Relaxed point defects in KGe2N3 (Cmc21)

Each is one defect in a periodic cell, named by the atoms that it adds and removes. Nearby atoms may have rearranged, and its site needn't be the most stable one. Unless it was free, the lattice is the bulk crystal's, which may come from another functional.

One N vacancy (Ge24K12N35, charge -3), loosely relaxed in r2SCAN:
71
Lattice="-9.9975 0 0 -4.9988 8.9303 0 0 0 -10.523" pbc="T T T"
Ge -8.218 5.138 -10.49
N -7.359 2.221 -8.92
N -2.562 2.302 -8.938
N -12.283 5.25 -8.895
N -12.776 8.152 -8.894
N -7.396 8.243 -8.933
N -9.993 1.212 -8.2
K -9.902 3.909 -8.189
N -4.95 4.088 -8.199
Ge -8.251 0.836 -8.067
Ge -1.737 0.834 -8.07
K -4.991 1.093 -8.127
Ge -3.212 3.842 -8.051
Ge -6.812 4.03 -8.15
Ge -8.403 6.668 -8.148
K -5.108 6.844 -8.128
N -10.096 7.435 -8.07
Ge -11.755 6.845 -8.026
N -7.603 0.659 -6.296
N -2.331 0.73 -6.281
N -2.588 3.664 -6.269
N -12.434 6.609 -6.27
N -7.35 3.642 -6.239
N -7.677 6.716 -6.23
N -9.98 4.765 -5.596
K -5.001 5.012 -5.57
N -5.011 7.745 -5.562
N -4.972 1.752 -5.516
K -9.96 2.062 -5.534
K -10.001 8.006 -5.508
Ge -6.724 2.109 -5.434
Ge -3.237 2.124 -5.415
Ge -11.717 5.096 -5.413
Ge -8.212 5.112 -5.449
Ge -13.264 8.062 -5.415
Ge -6.767 8.086 -5.407
N -7.346 2.211 -3.668
N -7.615 5.242 -3.659
N -2.593 2.291 -3.648
N -12.352 5.242 -3.641
N -12.639 8.199 -3.643
N -7.388 8.273 -3.64
N -9.979 1.202 -2.96
N -4.996 4.157 -3.006
N -9.997 7.153 -2.959
K -4.978 0.904 -2.882
K -9.947 3.903 -2.908
K -5.032 6.848 -2.9
Ge -8.242 0.83 -2.773
Ge -1.723 0.86 -2.775
Ge -6.747 3.783 -2.807
Ge -3.261 3.825 -2.785
Ge -11.731 6.791 -2.77
Ge -8.247 6.794 -2.786
N -7.42 3.584 -1.114
N -7.576 6.667 -1.081
N -7.608 0.643 -1.02
N -2.34 0.742 -1.015
N -2.682 3.686 -1.009
N -12.409 6.634 -1.027
N -10.004 4.823 -0.457
N -5.026 7.725 -0.363
N -4.998 1.732 -0.338
K -9.96 2.102 -0.254
K -5.063 4.999 -0.275
Ge -6.754 2.123 -0.162
Ge -11.72 5.094 -0.163
K -9.98 7.944 -0.217
Ge -13.292 8.053 -0.155
Ge -6.768 8.083 -0.165
Ge -3.27 2.126 -0.144

One N vacancy (Ge24K12N35, charge +1), relaxed in r2SCAN:
71
Lattice="-9.9975 0 0 -4.9988 8.9303 0 0 0 -10.523" pbc="T T T"
N -7.456 2.286 -8.927
N -2.52 2.298 -8.934
N -12.381 5.265 -8.915
N -7.624 5.257 -8.91
N -12.652 8.233 -8.906
N -7.352 8.238 -8.908
N -4.998 4.062 -8.273
N -10 7.17 -8.251
K -4.998 0.933 -8.155
K -10.001 3.852 -8.151
K -5.005 6.777 -8.178
Ge -8.298 0.84 -8.044
Ge -1.698 0.84 -8.045
Ge -6.753 3.824 -8.047
Ge -3.244 3.825 -8.048
Ge -11.735 6.805 -8.04
Ge -8.265 6.802 -8.041
N -7.658 0.715 -6.29
N -2.341 0.717 -6.29
N -7.372 3.68 -6.284
N -2.627 3.68 -6.285
N -12.364 6.658 -6.281
N -7.626 6.653 -6.284
N -5 7.777 -5.67
N -5 1.757 -5.598
N -9.998 4.756 -5.626
K -9.995 2.068 -5.467
K -4.997 5.048 -5.532
K -9.995 8.002 -5.525
Ge -6.734 2.136 -5.416
Ge -3.266 2.136 -5.418
Ge -11.733 5.107 -5.414
Ge -8.263 5.106 -5.415
Ge -13.26 8.075 -5.419
Ge -6.737 8.075 -5.419
N -7.38 2.286 -3.66
N -2.623 2.285 -3.661
N -12.375 5.263 -3.657
N -7.625 5.26 -3.656
N -12.631 8.235 -3.659
N -7.368 8.236 -3.659
N -5 4.174 -2.977
N -9.998 7.147 -2.967
K -5.001 0.928 -2.883
N -9.998 1.207 -2.934
K -10 3.913 -2.882
K -5.001 6.885 -2.89
Ge -8.258 0.857 -2.79
Ge -1.743 0.859 -2.793
Ge -6.739 3.834 -2.793
Ge -3.261 3.833 -2.792
Ge -11.737 6.808 -2.792
Ge -8.26 6.807 -2.791
N -7.607 0.693 -1.033
N -2.387 0.696 -1.033
N -7.369 3.675 -1.026
N -2.628 3.675 -1.027
N -12.369 6.649 -1.023
N -7.623 6.646 -1.023
N -4.997 1.773 -0.278
N -9.998 4.719 -0.299
K -4.996 5.048 -0.28
N -4.999 7.797 -0.286
K -9.995 8.015 -0.283
K -9.996 2.019 -0.241
Ge -6.743 2.127 -0.163
Ge -3.25 2.127 -0.163
Ge -11.734 5.098 -0.155
Ge -8.26 5.096 -0.155
Ge -13.245 8.078 -0.168
Ge -6.75 8.08 -0.168

One N vacancy (Ge24K12N35, charge -1), loosely relaxed in r2SCAN:
71
Lattice="-9.9975 0 0 -4.9988 8.9303 0 0 0 -10.523" pbc="T T T"
N -7.492 8.227 -8.955
N -7.237 2.311 -8.935
N -2.777 2.298 -8.925
N -12.34 5.23 -8.914
N -7.64 5.241 -8.922
N -12.529 8.223 -8.94
N -4.994 4.349 -8.173
N -10.005 7.081 -8.174
Ge -8.289 0.887 -8.062
K -5.008 0.862 -8.149
Ge -1.716 0.877 -8.074
K -9.993 3.775 -8.142
Ge -3.29 3.849 -8.051
Ge -6.702 3.853 -8.058
Ge -8.266 6.786 -8.055
K -5.021 6.986 -8.134
Ge -11.743 6.784 -8.048
N -7.495 0.645 -6.272
N -2.489 0.653 -6.275
N -7.387 3.664 -6.304
N -2.606 3.661 -6.297
N -12.393 6.63 -6.28
N -7.603 6.633 -6.288
N -4.998 1.868 -5.598
K -9.995 1.979 -5.575
N -9.996 4.706 -5.601
N -4.999 7.841 -5.591
K -4.995 5.08 -5.518
K -9.997 8.038 -5.544
Ge -6.74 2.125 -5.423
Ge -3.255 2.122 -5.422
Ge -11.733 5.087 -5.428
Ge -8.258 5.089 -5.433
Ge -13.232 8.091 -5.418
Ge -6.762 8.094 -5.42
N -7.37 2.282 -3.65
N -12.365 5.25 -3.661
N -7.628 5.251 -3.667
N -2.63 2.279 -3.648
N -12.637 8.221 -3.631
N -7.365 8.227 -3.636
K -5.001 0.891 -2.951
N -9.996 1.211 -2.952
N -4.997 4.221 -2.965
N -9.998 7.13 -2.971
K -9.997 3.886 -2.897
K -5.002 6.912 -2.875
Ge -8.256 0.857 -2.774
Ge -1.741 0.859 -2.776
Ge -6.731 3.834 -2.797
Ge -3.265 3.831 -2.793
Ge -11.74 6.794 -2.787
Ge -8.257 6.795 -2.793
N -7.627 0.7 -1.016
N -2.367 0.704 -1.018
N -7.365 3.681 -1.042
N -2.628 3.678 -1.036
N -12.373 6.635 -1.026
N -7.615 6.631 -1.036
N -4.999 1.772 -0.468
N -9.995 4.689 -0.322
K -4.995 5.073 -0.258
N -5.001 7.812 -0.273
K -9.993 1.957 -0.155
Ge -6.712 2.139 -0.176
Ge -3.285 2.136 -0.172
Ge -11.73 5.083 -0.154
Ge -8.259 5.084 -0.159
K -9.994 8.004 -0.235
Ge -13.229 8.074 -0.134
Ge -6.769 8.074 -0.14

One N vacancy (Ge24K12N35, charge -2, atomic moments summing to 0.7 μB), loosely relaxed in r2SCAN:
71
Lattice="-9.9975 0 0 -4.9988 8.9303 0 0 0 -10.523" pbc="T T T"
Ge -8.221 5.181 -10.479
N -7.341 2.182 -8.915
N -2.556 2.305 -8.944
N -12.288 5.243 -8.883
N -12.776 8.15 -8.891
N -7.392 8.269 -8.947
N -9.993 1.21 -8.201
K -9.914 3.896 -8.152
Ge -6.788 3.934 -8.171
N -4.951 4.078 -8.198
Ge -8.416 6.758 -8.212
Ge -8.258 0.822 -8.051
Ge -1.735 0.849 -8.064
K -4.976 1.082 -8.126
K -5.104 6.832 -8.14
N -10.109 7.433 -8.08
Ge -3.211 3.831 -8.045
Ge -11.77 6.839 -8.023
N -7.622 0.664 -6.277
N -2.359 0.714 -6.289
N -7.367 3.642 -6.278
N -2.587 3.655 -6.269
N -12.428 6.613 -6.266
N -7.66 6.668 -6.331
N -9.985 4.768 -5.586
K -5.004 4.998 -5.564
N -5.02 7.728 -5.58
N -4.99 1.764 -5.519
K -9.984 2.058 -5.525
Ge -8.223 5.103 -5.462
K -9.998 8.003 -5.502
Ge -6.74 2.118 -5.426
Ge -3.251 2.119 -5.413
Ge -11.724 5.095 -5.408
Ge -13.274 8.058 -5.41
Ge -6.775 8.059 -5.445
N -2.606 2.284 -3.651
N -7.607 5.25 -3.673
N -7.394 8.243 -3.666
N -7.362 2.248 -3.649
N -12.354 5.243 -3.639
N -12.639 8.204 -3.642
N -9.987 1.196 -2.963
N -4.994 4.163 -2.978
K -4.991 0.907 -2.886
K -9.954 3.908 -2.882
K -5.027 6.853 -2.912
N -9.997 7.141 -2.941
Ge -8.248 0.835 -2.777
Ge -1.731 0.847 -2.8
Ge -6.745 3.81 -2.778
Ge -3.255 3.825 -2.781
Ge -11.736 6.793 -2.77
Ge -8.25 6.785 -2.784
N -7.58 6.661 -1.055
N -7.606 0.659 -1.024
N -2.356 0.729 -1.04
N -7.401 3.646 -1.045
N -2.629 3.685 -1.015
N -12.386 6.636 -1.013
N -9.973 4.798 -0.373
N -5.017 7.729 -0.371
N -4.989 1.768 -0.348
K -9.966 2.087 -0.254
K -5.013 5.007 -0.267
Ge -6.744 2.123 -0.157
Ge -3.254 2.13 -0.154
K -9.992 7.99 -0.236
Ge -13.283 8.06 -0.155
Ge -6.753 8.099 -0.175
Ge -11.708 5.1 -0.139

One Ge vacancy (Ge23K12N36, charge -4), loosely relaxed in r2SCAN:
71
Lattice="-9.9975 0 0 -4.9988 8.9303 0 0 0 -10.523" pbc="T T T"
N -7.375 2.238 -8.972
N -2.619 2.31 -8.897
N -12.348 5.238 -8.89
N -7.622 5.256 -8.904
N -12.61 8.214 -8.922
N -7.414 8.311 -8.937
N -5.033 4.152 -8.472
N -9.973 1.187 -8.284
N -9.988 7.136 -8.261
Ge -8.235 0.844 -8.052
K -4.996 0.878 -8.127
K -9.903 3.947 -8.06
K -5.018 6.882 -8.075
Ge -1.719 0.889 -8.041
Ge -6.742 3.781 -8.036
Ge -3.339 3.847 -8.047
Ge -11.722 6.787 -8.008
Ge -8.221 6.811 -7.981
N -7.32 3.499 -6.364
N -7.446 6.77 -6.381
N -7.593 0.633 -6.314
N -2.222 0.866 -6.252
N -12.53 6.631 -6.338
N -3.071 3.751 -6.216
N -10.189 4.796 -5.662
N -4.978 1.428 -5.511
Ge -6.671 2.072 -5.473
K -9.832 2.184 -5.519
Ge -11.874 5.042 -5.454
K -5.413 5.15 -5.466
K -9.889 7.547 -5.458
N -4.99 7.858 -5.454
Ge -6.749 8.14 -5.455
Ge -3.328 2.107 -5.4
Ge -13.246 8.074 -5.419
N -7.325 2.256 -3.668
N -2.602 2.309 -3.659
N -12.49 5.313 -3.622
N -7.512 5.315 -3.553
N -12.599 8.226 -3.645
N -7.391 8.281 -3.65
K -9.906 4.049 -3.131
N -4.997 4.038 -2.955
K -4.978 0.885 -2.885
N -9.968 1.271 -2.922
K -5.006 6.836 -2.911
Ge -8.228 0.864 -2.814
Ge -1.715 0.883 -2.812
Ge -3.255 3.836 -2.78
Ge -6.777 3.865 -2.801
Ge -11.726 6.792 -2.775
Ge -8.208 6.765 -2.783
N -9.981 7.138 -2.807
N -7.594 0.68 -1.044
N -2.319 0.75 -1.023
N -7.349 3.666 -0.991
N -2.644 3.692 -0.993
N -12.379 6.643 -0.998
N -7.64 6.706 -0.952
N -9.985 4.756 -0.369
K -5.015 5.091 -0.355
N -4.973 1.718 -0.319
K -9.948 2.107 -0.289
N -4.994 7.764 -0.332
Ge -6.71 2.113 -0.17
K -9.99 7.989 -0.239
Ge -13.245 8.083 -0.151
Ge -3.248 2.135 -0.14
Ge -11.721 5.096 -0.133
Ge -8.238 5.114 -0.134
Ge -6.738 8.123 -0.135

One Ge vacancy (Ge23K12N36, charge -3, atomic moments summing to 0.7 μB), loosely relaxed in r2SCAN:
71
Lattice="-9.9975 0 0 -4.9988 8.9303 0 0 0 -10.523" pbc="T T T"
N -7.364 2.237 -8.974
N -2.61 2.308 -8.907
N -12.346 5.246 -8.894
N -7.606 5.259 -8.914
N -12.623 8.219 -8.915
N -7.404 8.305 -8.938
N -5.021 4.161 -8.363
N -9.971 1.215 -8.257
N -9.984 7.121 -8.258
K -4.987 0.888 -8.139
Ge -3.309 3.844 -8.059
K -9.905 3.964 -8.064
K -5.022 6.879 -8.089
Ge -8.234 0.855 -8.046
Ge -1.715 0.885 -8.041
Ge -6.754 3.778 -8.032
Ge -11.722 6.805 -8.031
Ge -8.211 6.811 -7.984
N -7.4 3.496 -6.381
N -7.505 6.748 -6.351
N -7.577 0.63 -6.309
N -2.243 0.836 -6.256
N -2.866 3.721 -6.252
N -12.471 6.659 -6.316
N -10.212 4.76 -5.628
N -4.974 1.549 -5.539
K -9.858 2.139 -5.51
Ge -6.698 2.102 -5.475
K -5.43 5.107 -5.491
K -9.918 7.716 -5.494
N -4.992 7.812 -5.5
Ge -6.756 8.114 -5.458
Ge -3.293 2.114 -5.397
Ge -11.958 5.106 -5.403
Ge -13.258 8.089 -5.411
N -7.318 2.252 -3.662
N -2.587 2.312 -3.655
N -7.392 8.273 -3.658
N -12.471 5.313 -3.606
N -7.577 5.273 -3.581
N -12.61 8.225 -3.642
K -9.931 3.992 -3.044
N -5.001 4.082 -2.961
K -4.976 0.89 -2.899
N -9.968 1.247 -2.933
K -5.016 6.838 -2.912
N -9.983 7.116 -2.888
Ge -8.225 0.864 -2.808
Ge -1.713 0.868 -2.808
Ge -3.269 3.826 -2.771
Ge -6.783 3.867 -2.801
Ge -8.206 6.749 -2.802
Ge -11.728 6.816 -2.76
N -7.59 0.674 -1.043
N -2.321 0.742 -1.026
N -7.349 3.66 -0.996
N -2.636 3.694 -0.999
N -12.366 6.647 -0.993
N -7.641 6.698 -0.971
N -9.979 4.747 -0.351
N -4.968 1.734 -0.329
K -9.947 2.089 -0.279
K -5.016 5.064 -0.31
N -4.993 7.749 -0.331
K -9.978 7.991 -0.256
Ge -6.71 2.109 -0.174
Ge -3.241 2.131 -0.147
Ge -11.712 5.097 -0.136
Ge -8.23 5.11 -0.141
Ge -13.249 8.082 -0.149
Ge -6.738 8.112 -0.143

One interstitial N atom (Ge24K12N37, charge +1), loosely relaxed in r2SCAN:
73
Lattice="-9.9975 0 0 -4.9988 8.9303 0 0 0 -10.523" pbc="T T T"
N -5.011 8.036 -10.332
N -10.026 0.475 -9.727
N -7.494 2.296 -8.943
N -2.536 2.294 -8.943
N -7.627 5.247 -8.926
N -12.403 5.251 -8.927
N -12.496 8.248 -8.95
N -7.527 8.245 -8.947
N -10.012 0.538 -8.252
N -5.014 4.052 -8.279
K -5.013 0.908 -8.17
K -10.013 3.782 -8.222
N -10.012 7.118 -8.178
Ge -8.182 0.799 -8.053
Ge -1.845 0.798 -8.056
Ge -6.762 3.808 -8.057
Ge -3.267 3.807 -8.058
K -5.015 6.735 -8.002
Ge -11.736 6.774 -8.046
Ge -8.29 6.771 -8.045
N -7.663 0.707 -6.271
N -2.363 0.71 -6.272
N -7.388 3.668 -6.298
N -2.636 3.665 -6.301
N -12.409 6.645 -6.302
N -7.615 6.642 -6.301
N -10.013 4.743 -5.665
N -5.014 1.78 -5.605
K -10.01 2.044 -5.552
K -5.01 5.004 -5.496
N -5.015 7.697 -5.488
K -10.009 8.011 -5.515
Ge -6.747 2.132 -5.417
Ge -3.281 2.131 -5.419
Ge -11.751 5.102 -5.443
Ge -8.274 5.101 -5.442
Ge -13.278 8.064 -5.414
Ge -6.749 8.065 -5.414
N -7.389 2.307 -3.664
N -2.643 2.304 -3.665
N -12.38 5.266 -3.677
N -7.649 5.265 -3.674
N -12.614 8.245 -3.675
N -7.418 8.249 -3.677
N -10.014 1.164 -2.994
K -10.016 3.965 -2.985
K -5.015 0.929 -2.873
N -5.014 4.234 -2.916
N -10.014 7.163 -2.944
Ge -8.26 0.861 -2.825
Ge -1.771 0.862 -2.826
Ge -6.752 3.855 -2.793
Ge -3.276 3.854 -2.792
Ge -11.755 6.814 -2.805
Ge -8.273 6.815 -2.804
K -5.019 6.951 -2.805
N -7.589 0.701 -1.079
N -2.44 0.701 -1.08
N -12.51 6.638 -1.074
N -7.516 6.642 -1.073
N -7.407 3.691 -1.034
N -2.615 3.686 -1.035
K -10.006 2.429 -0.59
N -10.012 5.031 -0.382
N -5.014 1.803 -0.287
Ge -6.762 2.144 -0.168
Ge -3.263 2.142 -0.169
Ge -11.774 5.14 -0.169
Ge -8.249 5.141 -0.17
K -5.013 5.132 -0.228
K -10.007 8.001 -0.249
Ge -13.178 8.132 -0.152
Ge -6.841 8.135 -0.148

One interstitial N atom (Ge24K12N37, charge +3), loosely relaxed in r2SCAN:
73
Lattice="-9.9975 0 0 -4.9988 8.9303 0 0 0 -10.523" pbc="T T T"
N -4.948 8.341 -10.463
N -0.376 0.245 -9.583
N -7.447 2.3 -8.942
N -2.558 2.3 -8.949
N -12.396 5.243 -8.923
N -7.633 5.235 -8.917
N -12.541 8.183 -8.902
N -7.503 8.181 -8.904
N -9.932 0.784 -8.462
N -5.008 4.089 -8.312
K -5.003 0.911 -8.168
K -10.013 3.783 -8.176
N -10.016 7.139 -8.218
K -5.012 6.755 -8.102
Ge -8.033 0.805 -8.043
Ge -1.972 0.817 -8.046
Ge -6.743 3.825 -8.039
Ge -3.274 3.824 -8.043
Ge -11.715 6.726 -8.009
Ge -8.317 6.722 -8.009
N -7.659 0.715 -6.268
N -2.36 0.713 -6.273
N -7.375 3.667 -6.29
N -2.638 3.667 -6.296
N -12.399 6.631 -6.281
N -7.619 6.625 -6.285
N -10.009 4.741 -5.665
N -5.011 7.8 -5.669
N -5.008 1.762 -5.624
K -10.007 2.034 -5.504
K -5.006 5.051 -5.502
K -10.007 8.003 -5.505
Ge -6.728 2.146 -5.406
Ge -3.288 2.148 -5.411
Ge -11.742 5.086 -5.423
Ge -8.274 5.083 -5.424
Ge -13.268 8.057 -5.42
Ge -6.751 8.052 -5.425
N -7.391 2.301 -3.662
N -2.63 2.301 -3.668
N -12.375 5.26 -3.666
N -7.648 5.256 -3.664
N -12.637 8.235 -3.668
N -7.391 8.234 -3.679
K -10.012 3.925 -2.954
K -5.01 0.936 -2.889
N -10.011 1.143 -2.902
N -5.01 4.222 -2.928
K -5.018 6.941 -2.852
N -10.013 7.181 -2.912
Ge -8.256 0.862 -2.821
Ge -1.77 0.859 -2.833
Ge -6.747 3.849 -2.796
Ge -3.273 3.849 -2.797
Ge -11.75 6.805 -2.823
Ge -8.278 6.803 -2.827
N -2.45 0.728 -1.077
N -12.512 6.634 -1.067
N -7.52 6.626 -1.07
N -7.595 0.743 -1.049
N -7.395 3.694 -1.03
N -2.616 3.692 -1.035
K -9.993 2.336 -0.46
N -10.011 4.956 -0.389
N -5.004 1.758 -0.287
K -5.011 5.131 -0.27
K -10.009 7.978 -0.265
Ge -6.722 2.18 -0.17
Ge -3.283 2.173 -0.18
Ge -11.763 5.118 -0.157
Ge -8.257 5.113 -0.154
Ge -13.007 8.136 -0.151
Ge -7.015 8.14 -0.172

One interstitial N atom (Ge24K12N37, charge -1), loosely relaxed in r2SCAN:
73
Lattice="-9.9975 0 0 -4.9988 8.9303 0 0 0 -10.523" pbc="T T T"
Ge -11.786 4.856 -10.446
N -2.484 1.95 -9.233
N -2.071 3.298 -9.048
N -7.344 2.344 -8.901
N -7.58 5.272 -8.926
N -12.566 5.67 -8.882
N -7.305 8.154 -8.942
N -12.523 8.394 -8.92
K -4.907 1.029 -8.196
N -9.942 1.225 -8.155
N -4.968 4.103 -8.223
K -4.953 6.901 -8.153
Ge -1.652 0.757 -8.11
N -9.937 7.228 -8.147
Ge -8.207 0.924 -8.023
Ge -6.705 3.867 -8.031
K -9.83 3.958 -8.046
Ge -3.215 4.176 -7.957
Ge -8.218 6.8 -8.049
Ge -11.689 6.992 -7.998
N -2.363 0.714 -6.347
N -7.37 3.689 -6.271
N -7.56 6.629 -6.3
N -7.605 0.729 -6.248
N -2.694 3.806 -6.19
N -12.296 6.745 -6.223
N -4.989 1.792 -5.603
N -4.972 7.768 -5.588
K -10.002 2.087 -5.519
Ge -3.251 2.162 -5.472
N -9.985 4.785 -5.524
K -5.035 5.079 -5.489
K -9.931 8.038 -5.494
Ge -6.718 8.09 -5.456
Ge -6.721 2.145 -5.399
Ge -8.242 5.114 -5.394
Ge -11.714 5.176 -5.36
Ge -13.232 8.12 -5.366
N -2.618 2.264 -3.713
N -7.39 8.203 -3.722
N -7.373 2.276 -3.638
N -7.612 5.249 -3.642
N -12.383 5.285 -3.625
N -12.625 8.231 -3.592
N -10.01 1.2 -2.98
N -5.002 4.162 -2.98
N -10.007 7.12 -2.959
Ge -1.747 0.816 -2.868
K -5.015 0.874 -2.944
K -4.998 6.865 -2.879
Ge -8.275 0.85 -2.757
Ge -6.736 3.817 -2.773
Ge -3.257 3.814 -2.833
K -10.017 3.908 -2.83
Ge -8.265 6.795 -2.784
Ge -11.748 6.783 -2.686
N -2.47 0.535 -1.186
N -2.63 3.577 -1.109
N -7.687 0.692 -0.993
N -7.38 3.654 -1.02
N -7.59 6.587 -1.045
N -12.372 6.559 -0.946
N -5.054 1.696 -0.401
Ge -3.305 1.99 -0.349
N -10.014 4.803 -0.279
K -4.969 5.007 -0.26
N -4.979 7.741 -0.313
K -10.07 2.039 -0.224
Ge -6.767 2.098 -0.154
K -10.001 7.906 -0.235
Ge -6.727 8.029 -0.2
Ge -8.269 5.066 -0.143
Ge -13.22 8.028 -0.124

One interstitial N atom (Ge24K12N37, charge -3), loosely relaxed in r2SCAN:
73
Lattice="-9.9975 0 0 -4.9988 8.9303 0 0 0 -10.523" pbc="T T T"
N -1.446 1.117 -10.152
N -7.286 2.254 -8.905
N -7.77 5.154 -8.904
N -12.424 5.279 -8.938
N -7.416 8.126 -8.895
N -12.623 8.248 -8.92
N -2.927 2.37 -8.702
Ge -1.714 0.942 -8.3
K -5.035 7.015 -8.176
N -10.036 7.091 -8.178
K -4.984 0.841 -8.129
K -10.117 3.865 -8.141
N -5.1 4.424 -8.116
Ge -11.773 6.803 -8.058
Ge -8.285 6.752 -8.066
Ge -8.241 0.87 -8.024
Ge -6.773 3.841 -8.033
Ge -3.387 3.927 -7.985
N -9.951 1.193 -7.815
N -2.372 0.699 -6.392
N -7.514 0.651 -6.283
N -7.417 3.639 -6.269
N -7.62 6.593 -6.313
N -12.364 6.655 -6.273
N -2.695 3.761 -6.239
N -4.979 1.826 -5.58
N -10.009 4.735 -5.569
Ge -3.211 2.113 -5.491
K -5.044 5.051 -5.474
N -4.98 7.715 -5.55
K -9.964 8.032 -5.54
Ge -6.733 8.088 -5.55
K -9.99 2.039 -5.393
Ge -6.723 2.115 -5.41
Ge -11.746 5.116 -5.388
Ge -8.266 5.09 -5.395
Ge -13.247 8.08 -5.424
N -7.349 8.177 -3.815
N -7.402 2.274 -3.652
N -2.537 2.297 -3.744
N -7.627 5.243 -3.636
N -12.378 5.267 -3.628
N -12.628 8.22 -3.647
N -4.975 4.111 -2.966
N -9.983 7.128 -3.029
Ge -1.79 0.776 -2.863
K -5.011 0.944 -2.89
K -10.013 3.889 -2.884
K -5.022 6.838 -2.891
Ge -8.262 0.825 -2.761
N -10.016 1.162 -2.815
Ge -6.729 3.822 -2.779
Ge -3.225 3.776 -2.79
Ge -11.715 6.808 -2.769
Ge -8.224 6.867 -2.765
N -2.864 0.365 -1.457
N -7.522 6.617 -1.05
N -7.515 0.657 -1.037
N -2.555 3.616 -1.049
N -7.307 3.656 -1.007
N -12.344 6.644 -1.016
N -9.981 4.891 -0.38
N -4.984 7.595 -0.362
N -4.875 1.837 -0.282
K -9.537 2.31 -0.264
K -9.955 7.991 -0.255
K -4.936 4.944 -0.244
Ge -11.738 5.074 -0.169
Ge -8.214 5.132 -0.192
Ge -13.277 8.064 -0.169
Ge -6.698 8.289 -0.187
Ge -3.027 1.966 -0.122
Ge -6.592 2.098 -0.143

One interstitial N atom (Ge24K12N37, charge +2, atomic moments summing to 0.8 μB), loosely relaxed in r2SCAN:
73
Lattice="-9.9975 0 0 -4.9988 8.9303 0 0 0 -10.523" pbc="T T T"
N -4.99 8.199 -10.393
N -0.302 0.406 -9.687
N -7.466 2.295 -8.94
N -2.548 2.294 -8.944
N -12.402 5.248 -8.926
N -7.634 5.236 -8.919
N -12.499 8.225 -8.931
N -7.5 8.201 -8.919
N -9.971 0.666 -8.341
N -5.011 4.082 -8.298
K -4.999 0.905 -8.171
K -10.012 3.784 -8.196
N -10.012 7.124 -8.191
Ge -1.889 0.805 -8.057
Ge -3.272 3.813 -8.052
K -5.01 6.77 -8.062
Ge -8.102 0.802 -8.04
Ge -6.75 3.816 -8.047
Ge -8.301 6.743 -8.025
Ge -11.724 6.75 -8.027
N -7.665 0.71 -6.265
N -2.353 0.708 -6.278
N -7.381 3.665 -6.292
N -2.637 3.665 -6.3
N -12.403 6.638 -6.29
N -7.615 6.63 -6.291
N -10.01 4.743 -5.661
N -5.01 1.767 -5.62
N -5.012 7.732 -5.569
K -10.008 2.041 -5.535
K -5.007 5.023 -5.504
K -10.006 8.003 -5.507
Ge -6.735 2.138 -5.41
Ge -3.281 2.134 -5.421
Ge -11.747 5.092 -5.434
Ge -8.272 5.091 -5.43
Ge -13.274 8.057 -5.412
Ge -6.75 8.056 -5.419
N -7.384 2.3 -3.659
N -2.639 2.301 -3.67
N -12.377 5.263 -3.671
N -7.65 5.258 -3.665
N -12.625 8.242 -3.666
N -7.408 8.241 -3.68
N -10.015 1.161 -2.964
K -10.013 3.945 -2.974
K -5.01 0.93 -2.883
N -5.01 4.232 -2.921
N -10.014 7.171 -2.919
Ge -8.261 0.864 -2.817
Ge -1.772 0.859 -2.83
Ge -3.274 3.849 -2.796
Ge -6.747 3.851 -2.792
Ge -11.753 6.808 -2.813
Ge -8.274 6.809 -2.812
K -5.022 6.947 -2.836
N -2.46 0.703 -1.087
N -12.52 6.633 -1.07
N -7.509 6.629 -1.071
N -7.618 0.732 -1.047
N -7.398 3.692 -1.029
N -2.611 3.686 -1.037
K -9.985 2.396 -0.536
N -10.011 5.002 -0.391
N -5.005 1.779 -0.292
Ge -6.736 2.161 -0.166
Ge -3.267 2.152 -0.176
Ge -11.769 5.126 -0.162
Ge -8.251 5.127 -0.16
K -5.011 5.132 -0.249
K -10.002 7.991 -0.249
Ge -13.094 8.124 -0.151
Ge -6.917 8.133 -0.161

One interstitial N atom (Ge24K12N37, charge -2, atomic moments summing to 0.8 μB), loosely relaxed in r2SCAN:
73
Lattice="-9.9975 0 0 -4.9988 8.9303 0 0 0 -10.523" pbc="T T T"
N -1.468 1.101 -10.219
N -7.305 2.256 -8.904
N -7.75 5.168 -8.896
N -12.414 5.27 -8.928
N -7.412 8.117 -8.894
N -12.624 8.242 -8.913
N -2.912 2.356 -8.708
Ge -1.772 0.897 -8.272
K -5.028 6.989 -8.162
N -10.035 7.103 -8.175
K -5.015 0.847 -8.129
K -10.103 3.889 -8.148
N -5.09 4.391 -8.129
Ge -8.251 0.864 -8.042
N -9.983 1.225 -8.018
Ge -6.772 3.837 -8.028
Ge -3.376 3.923 -7.974
Ge -8.292 6.747 -8.047
Ge -11.772 6.8 -8.049
N -2.375 0.695 -6.379
N -7.58 0.675 -6.282
N -7.415 3.641 -6.267
N -7.628 6.6 -6.294
N -12.377 6.65 -6.27
N -2.692 3.746 -6.233
N -4.99 1.801 -5.587
N -10.012 4.731 -5.572
N -4.993 7.744 -5.562
K -10.003 2.024 -5.478
Ge -3.229 2.109 -5.476
K -5.046 5.06 -5.478
K -9.981 8.019 -5.528
Ge -6.748 8.086 -5.515
Ge -6.731 2.115 -5.408
Ge -11.748 5.112 -5.384
Ge -8.269 5.082 -5.395
Ge -13.254 8.077 -5.418
N -7.362 8.193 -3.768
N -2.55 2.286 -3.728
N -12.615 8.218 -3.65
N -7.381 2.27 -3.644
N -7.619 5.233 -3.638
N -12.369 5.264 -3.622
N -4.968 4.12 -2.967
N -9.972 7.138 -3.007
Ge -1.751 0.795 -2.854
K -4.987 0.937 -2.883
N -9.993 1.178 -2.862
K -10.007 3.889 -2.897
K -5.006 6.84 -2.896
Ge -8.242 0.825 -2.767
Ge -6.717 3.815 -2.775
Ge -3.222 3.782 -2.786
Ge -11.707 6.806 -2.766
Ge -8.222 6.827 -2.773
N -2.786 0.421 -1.378
N -7.521 0.664 -1.031
N -2.554 3.632 -1.038
N -7.302 3.664 -1.001
N -7.524 6.621 -1.047
N -12.338 6.65 -1.013
N -9.972 4.906 -0.383
N -4.966 7.589 -0.36
N -4.887 1.825 -0.294
K -9.551 2.325 -0.296
K -4.934 4.954 -0.245
Ge -11.728 5.09 -0.163
Ge -8.209 5.13 -0.178
K -9.949 7.991 -0.248
Ge -13.261 8.067 -0.164
Ge -6.679 8.202 -0.169
Ge -3.068 2.04 -0.093
Ge -6.606 2.104 -0.139
